Relaxed crystal structures

ZrO2 (P42/mnm), relaxed in r2SCAN:
{"group": "P4_2/mnm", "cell": {"a": 4.868, "c": 3.257}, "sites": [["Zr", "2a", 0, 0, 0], ["O", "4f", 0.3057, 0.3057, 0]]}

BaZrO3 (P63/mmc), relaxed in r2SCAN:
{"group": "P6_3/mmc", "cell": {"a": 6.013, "c": 14.81}, "sites": [["Ba", "2b", 0, 0, 0.25], ["Ba", "4f", "1/3", "2/3", 0.1093], ["Zr", "2a", 0, 0, 0], ["Zr", "4f", "1/3", "2/3", 0.8491], ["O", "6h", 0.5136, 0.0272, 0.25], ["O", "12k", 0.8372, 0.6744, 0.083]]}

BaZrO3 (I4/mcm), relaxed in r2SCAN:
{"group": "I4/mcm", "cell": {"a": 5.945, "c": 8.412}, "sites": [["Ba", "4b", 0, 0.5, 0.25], ["Zr", "4c", 0, 0, 0], ["O", "4a", 0, 0, 0.25], ["O", "8h", 0.2428, 0.7428, 0]]}

BaZrO3 (I4/mcm), relaxed in HSEsol:
{"group": "I4/mcm", "cell": {"a": 5.879, "c": 8.332}, "sites": [["Ba", "4b", 0, 0.5, 0.25], ["Zr", "4c", 0, 0, 0], ["O", "4a", 0, 0, 0.25], ["O", "8h", 0.2344, 0.7344, 0]]}
